Relaxed structures: Cmcm YGe3(010) on Fm-3m Ag(110)

3 cells of YGe3(010) on 4 of Ag(110), with [100] along [001]; the film is strained by +2.1% and −0.9% in the plane and −0.3% along its normal. The learned potential PET-MAD placed the film on the substrate, for up to three pairs of terminations. DFT then relaxed up to 6 Å on each side of the interface, with the rest of the substrate held and the rest of the film rigid, and the same atoms of each slab alone.

The interface (32 Ag, 36 Ge and 12 Y atoms), relaxed in r2SCAN+rVV10:
80
Lattice="0 4.0827 0 -11.5475 0 0 0 0 44.8" pbc="T T F"
Ag -10.104 2.042 7.129
Ag -7.217 2.042 7.129
Ag -4.33 2.042 7.129
Ag -1.443 2.042 7.129
Ag -11.545 0.001 8.452
Ag -8.658 0.001 8.452
Ag -5.771 0.001 8.452
Ag -2.884 0.001 8.452
Ag -10.1 2.042 9.952
Ag -7.213 2.042 9.952
Ag -4.326 2.042 9.952
Ag -1.439 2.042 9.952
Ag -8.66 0.001 11.375
Ag -5.773 0.001 11.375
Ag -2.886 0.001 11.375
Ag 0.001 0.001 11.375
Ag -4.359 2.043 12.809
Ag -1.425 2.043 12.796
Ag -10.083 2.043 12.85
Ag -7.234 2.043 12.858
Ag -11.519 0.002 14.238
Ag -2.895 0.003 14.153
Ag -8.659 0.002 14.328
Ag -5.808 0.003 14.27
Ag -4.347 2.045 15.699
Ag -1.44 2.045 15.66
Ag -10.107 2.044 15.829
Ag -7.224 2.044 15.855
Ag -2.875 0.004 16.906
Ag -5.674 0.004 17.141
Ag -0.107 0.004 17.079
Ag -8.689 0.003 17.245
Y -10.633 2.047 19.084
Y -6.901 2.047 19.095
Y -3.028 2.047 19.055
Ge -1.059 0.006 19.729
Ge -4.96 0.006 19.813
Ge -8.769 0.006 19.949
Ge -2.991 0.005 21.408
Ge -10.741 0.005 21.473
Ge -6.829 0.005 21.509
Y -8.784 2.047 22.427
Y -4.916 2.047 22.411
Y -1.088 2.046 22.404
Ge -8.778 0.005 24.637
Ge -4.929 0.005 24.637
Ge -1.08 0.005 24.637
Ge -10.703 2.048 24.704
Ge -6.854 2.048 24.704
Ge -3.004 2.048 24.704
Ge -8.778 0.005 27.103
Ge -4.928 0.005 27.103
Ge -1.079 0.005 27.103
Ge -10.702 2.046 27.17
Ge -6.852 2.046 27.17
Ge -3.003 2.046 27.17
Y -10.703 0.005 29.4
Y -6.854 0.005 29.4
Y -3.004 0.005 29.4
Ge -8.778 2.046 30.344
Ge -4.929 2.046 30.344
Ge -1.079 2.046 30.344
Ge -10.702 2.046 31.956
Ge -6.853 2.046 31.956
Ge -3.004 2.046 31.956
Y -8.778 0.005 32.9
Y -4.929 0.005 32.9
Y -1.08 0.005 32.9
Ge -8.786 2.045 35.149
Ge -4.936 2.045 35.149
Ge -1.087 2.045 35.149
Ge -10.701 0.015 35.216
Ge -6.851 0.015 35.216
Ge -3.002 0.015 35.216
Ge -8.774 2.048 37.648
Ge -4.924 2.048 37.648
Ge -1.075 2.048 37.648
Ge -10.704 0.006 37.699
Ge -6.855 0.006 37.699
Ge -3.006 0.006 37.699

The strained slab of Cmcm YGe3(010) alone (36 Ge and 12 Y atoms), relaxed in r2SCAN+rVV10:
48
Lattice="0 4.0827 0 -11.5475 0 0 0 0 32" pbc="T T F"
Y -10.702 2.053 6.756
Y -6.853 2.053 6.756
Y -3.004 2.053 6.756
Ge -8.777 0.012 7.279
Ge -4.928 0.012 7.279
Ge -1.079 0.012 7.279
Ge -10.702 0.011 8.983
Ge -6.853 0.011 8.983
Ge -3.004 0.011 8.983
Y -8.777 2.053 9.953
Y -4.928 2.053 9.953
Y -1.079 2.053 9.953
Ge -8.776 0.011 12.159
Ge -4.927 0.011 12.159
Ge -1.078 0.011 12.159
Ge -10.701 2.054 12.226
Ge -6.852 2.054 12.226
Ge -3.003 2.054 12.226
Ge -8.776 0.011 14.625
Ge -4.927 0.011 14.625
Ge -1.078 0.011 14.625
Ge -10.7 2.052 14.692
Ge -6.851 2.052 14.692
Ge -3.002 2.052 14.692
Y -10.701 0.011 16.922
Y -6.852 0.011 16.922
Y -3.003 0.011 16.922
Ge -8.776 2.052 17.866
Ge -4.927 2.052 17.866
Ge -1.078 2.052 17.866
Ge -10.701 2.052 19.478
Ge -6.851 2.052 19.478
Ge -3.002 2.052 19.478
Y -8.777 0.011 20.422
Y -4.927 0.011 20.422
Y -1.078 0.011 20.422
Ge -10.699 0.021 22.738
Ge -6.85 0.021 22.738
Ge -3.001 0.021 22.738
Ge -8.784 2.05 22.671
Ge -4.935 2.05 22.671
Ge -1.086 2.05 22.671
Ge -10.702 0.012 25.22
Ge -6.853 0.012 25.22
Ge -3.004 0.012 25.22
Ge -8.772 2.054 25.169
Ge -4.923 2.054 25.169
Ge -1.074 2.054 25.169

The interface (32 Ag, 36 Ge and 12 Y atoms), relaxed in r2SCAN+rVV10:
80
Lattice="0 4.0827 0 -11.5475 0 0 0 0 44.8" pbc="T T F"
Ag -10.104 2.042 7.07
Ag -7.217 2.042 7.07
Ag -4.33 2.042 7.07
Ag -1.443 2.042 7.07
Ag -11.545 0.001 8.393
Ag -8.658 0.001 8.393
Ag -5.771 0.001 8.393
Ag -2.884 0.001 8.393
Ag -10.1 2.042 9.893
Ag -7.213 2.042 9.893
Ag -4.326 2.042 9.893
Ag -1.439 2.042 9.893
Ag -8.66 0.001 11.316
Ag -5.773 0.001 11.316
Ag -2.886 0.001 11.316
Ag 0.001 0.001 11.316
Ag -10.109 2.041 12.75
Ag -7.198 2.031 12.769
Ag -4.335 2.026 12.812
Ag -1.472 2.031 12.77
Ag -8.647 4.072 14.147
Ag -0.034 4.072 14.148
Ag -5.761 4.055 14.258
Ag -2.919 4.056 14.261
Ag -10.121 2.035 15.574
Ag -7.209 2.014 15.672
Ag -1.484 2.014 15.678
Ag -4.346 1.99 15.814
Ag -11.515 0.032 16.935
Ag -8.729 0.034 16.929
Ag -5.878 4 17.167
Ag -2.826 3.998 17.174
Ge -10.138 2.098 18.523
Ge -6.269 1.675 19.112
Ge -2.46 1.676 19.119
Ge -8.016 3.558 19.269
Ge -4.365 3.576 19.296
Ge -0.717 3.563 19.268
Y -8.215 1.55 21.477
Y -4.366 1.552 21.528
Y -0.516 1.551 21.478
Ge -10.14 3.599 22.346
Ge -6.296 3.587 22.364
Ge -2.436 3.588 22.364
Ge -8.216 3.594 23.975
Ge -4.366 3.594 23.975
Ge -0.517 3.594 23.975
Y -10.141 1.553 24.919
Y -6.292 1.553 24.919
Y -2.442 1.553 24.919
Ge -10.14 3.595 27.149
Ge -6.291 3.595 27.149
Ge -2.442 3.595 27.149
Ge -8.216 1.554 27.216
Ge -4.367 1.554 27.216
Ge -0.518 1.554 27.216
Ge -10.14 3.595 29.616
Ge -6.291 3.595 29.616
Ge -2.442 3.595 29.616
Ge -8.215 1.553 29.683
Ge -4.366 1.553 29.683
Ge -0.517 1.553 29.683
Y -8.216 3.594 31.913
Y -4.367 3.594 31.913
Y -0.518 3.594 31.913
Ge -10.14 1.553 32.857
Ge -6.291 1.553 32.857
Ge -2.442 1.553 32.857
Ge -8.216 1.549 34.486
Ge -4.367 1.549 34.486
Ge -0.517 1.549 34.486
Y -10.141 3.591 35.313
Y -6.292 3.591 35.313
Y -2.443 3.591 35.313
Ge -10.111 1.558 37.753
Ge -6.262 1.558 37.753
Ge -2.413 1.558 37.753
Ge -8.216 3.586 37.785
Ge -4.366 3.586 37.785
Ge -0.517 3.586 37.785

The strained slab of Cmcm YGe3(010) alone (36 Ge and 12 Y atoms), relaxed in r2SCAN+rVV10:
48
Lattice="0 4.0827 0 -11.5475 0 0 0 0 33.6" pbc="T T F"
Ge -3.335 1.493 7.183
Ge -5.878 1.493 7.325
Ge -10.202 1.494 7.558
Ge -11.515 3.536 7.944
Ge -2.485 3.535 8.439
Ge -6.725 3.534 8.498
Y -8.283 1.492 10.055
Y -4.399 1.493 10.131
Y -0.528 1.493 10.19
Ge -10.145 3.534 11.024
Ge -6.307 3.534 11.075
Ge -2.473 3.534 11.084
Ge -8.223 3.534 12.648
Ge -4.374 3.534 12.648
Ge -0.525 3.534 12.648
Y -10.148 1.493 13.592
Y -6.299 1.493 13.592
Y -2.45 1.493 13.592
Ge -10.148 3.534 15.822
Ge -6.298 3.534 15.822
Ge -2.449 3.534 15.822
Ge -8.223 1.494 15.889
Ge -4.374 1.494 15.889
Ge -0.525 1.494 15.889
Ge -10.147 3.534 18.288
Ge -6.298 3.534 18.288
Ge -2.449 3.534 18.288
Ge -8.222 1.493 18.355
Ge -4.373 1.493 18.355
Ge -0.524 1.493 18.355
Y -8.223 3.534 20.585
Y -4.374 3.534 20.585
Y -0.525 3.534 20.585
Ge -10.148 1.492 21.529
Ge -6.298 1.492 21.529
Ge -2.449 1.492 21.529
Ge -8.223 1.489 23.159
Ge -4.374 1.489 23.159
Ge -0.525 1.489 23.159
Y -10.148 3.531 23.986
Y -6.299 3.531 23.986
Y -2.45 3.531 23.986
Ge -10.118 1.498 26.426
Ge -6.269 1.498 26.426
Ge -2.42 1.498 26.426
Ge -8.223 3.526 26.458
Ge -4.374 3.526 26.458
Ge -0.525 3.526 26.458

The interface (32 Ag, 36 Ge and 12 Y atoms), relaxed in r2SCAN+rVV10:
80
Lattice="0 4.0827 0 -11.5475 0 0 0 0 44.8" pbc="T T F"
Ag -10.104 2.042 7.195
Ag -7.217 2.042 7.195
Ag -4.33 2.042 7.195
Ag -1.443 2.042 7.195
Ag -11.545 0.001 8.518
Ag -8.658 0.001 8.518
Ag -5.771 0.001 8.518
Ag -2.884 0.001 8.518
Ag -10.1 2.042 10.019
Ag -7.213 2.042 10.019
Ag -4.326 2.042 10.019
Ag -1.439 2.042 10.019
Ag -8.66 0.001 11.442
Ag -5.773 0.001 11.442
Ag -2.886 0.001 11.442
Ag 0.001 0.001 11.442
Ag -10.108 2.035 12.884
Ag -7.217 2.045 12.886
Ag -4.337 2.043 12.885
Ag -1.446 2.033 12.884
Ag -8.666 4.08 14.325
Ag -2.898 4.08 14.324
Ag -5.783 0.004 14.357
Ag -0.009 4.074 14.351
Ag -10.121 2.019 15.769
Ag -1.453 2.017 15.769
Ag -7.226 2.06 15.775
Ag -4.349 2.057 15.772
Ag -8.682 0.006 17.149
Ag -2.902 4.069 17.149
Ag -5.786 0.134 17.241
Ag -0.014 3.941 17.233
Ge -7.633 1.194 19.225
Ge -3.785 1.24 19.232
Ge -9.542 2.817 19.244
Ge -1.872 2.86 19.235
Ge -11.495 1.324 19.29
Ge -5.724 2.748 19.313
Ge -11.483 0.843 21.719
Ge -7.63 0.78 21.686
Ge -3.792 0.796 21.688
Ge -9.57 3.138 21.732
Ge -1.858 3.15 21.728
Ge -5.708 3.104 21.776
Y -9.56 1.048 23.989
Y -5.711 1.048 23.989
Y -1.862 1.048 23.989
Ge -11.484 3.089 24.933
Ge -7.635 3.089 24.933
Ge -3.786 3.089 24.933
Ge -9.559 3.089 26.544
Ge -5.71 3.089 26.544
Ge -1.861 3.089 26.544
Y -11.485 1.048 27.489
Y -7.635 1.048 27.489
Y -3.786 1.048 27.489
Ge -11.484 3.09 29.719
Ge -7.635 3.09 29.719
Ge -3.786 3.09 29.719
Ge -9.56 1.05 29.785
Ge -5.711 1.05 29.785
Ge -1.862 1.05 29.785
Ge -11.484 3.09 32.185
Ge -7.635 3.09 32.185
Ge -3.786 3.09 32.185
Ge -9.559 1.048 32.252
Ge -5.71 1.048 32.252
Ge -1.86 1.048 32.252
Y -9.559 3.087 34.448
Y -5.71 3.087 34.448
Y -1.861 3.087 34.448
Ge -11.483 1.048 35.434
Ge -7.634 1.048 35.434
Ge -3.785 1.048 35.434
Ge -9.562 1.049 37.165
Ge -5.713 1.049 37.165
Ge -1.863 1.049 37.165
Y -11.487 3.093 37.631
Y -7.638 3.093 37.631
Y -3.789 3.093 37.631

The strained slab of Cmcm YGe3(010) alone (36 Ge and 12 Y atoms), relaxed in r2SCAN+rVV10:
48
Lattice="0 4.0827 0 -11.5475 0 0 0 0 32" pbc="T T F"
Ge -0.104 0.944 6.717
Ge -7.472 1.029 6.72
Ge -3.805 1.349 6.703
Ge -9.525 3.515 6.846
Ge -1.735 2.992 6.878
Ge -5.794 3.075 6.873
Ge -3.781 1.022 9.215
Ge -11.484 1.153 9.2
Ge -7.623 1.167 9.208
Ge -9.568 3.039 9.339
Ge -5.678 3.174 9.372
Ge -1.921 3.156 9.37
Y -9.556 1.088 11.594
Y -5.706 1.088 11.594
Y -1.857 1.088 11.594
Ge -11.48 3.13 12.538
Ge -7.631 3.13 12.538
Ge -3.782 3.13 12.538
Ge -9.555 3.13 14.149
Ge -5.706 3.13 14.149
Ge -1.857 3.13 14.149
Y -11.48 1.088 15.093
Y -7.631 1.088 15.093
Y -3.782 1.088 15.093
Ge -11.48 3.13 17.323
Ge -7.631 3.13 17.323
Ge -3.782 3.13 17.323
Ge -9.556 1.09 17.39
Ge -5.707 1.09 17.39
Ge -1.857 1.09 17.39
Ge -11.48 3.13 19.79
Ge -7.631 3.13 19.79
Ge -3.781 3.13 19.79
Ge -9.555 1.088 19.857
Ge -5.705 1.088 19.857
Ge -1.856 1.088 19.857
Y -9.555 3.128 22.053
Y -5.706 3.128 22.053
Y -1.857 3.128 22.053
Ge -11.479 1.088 23.038
Ge -7.63 1.088 23.038
Ge -3.781 1.088 23.038
Ge -9.557 1.089 24.77
Ge -5.708 1.089 24.77
Ge -1.859 1.089 24.77
Y -11.483 3.133 25.236
Y -7.634 3.133 25.236
Y -3.784 3.133 25.236
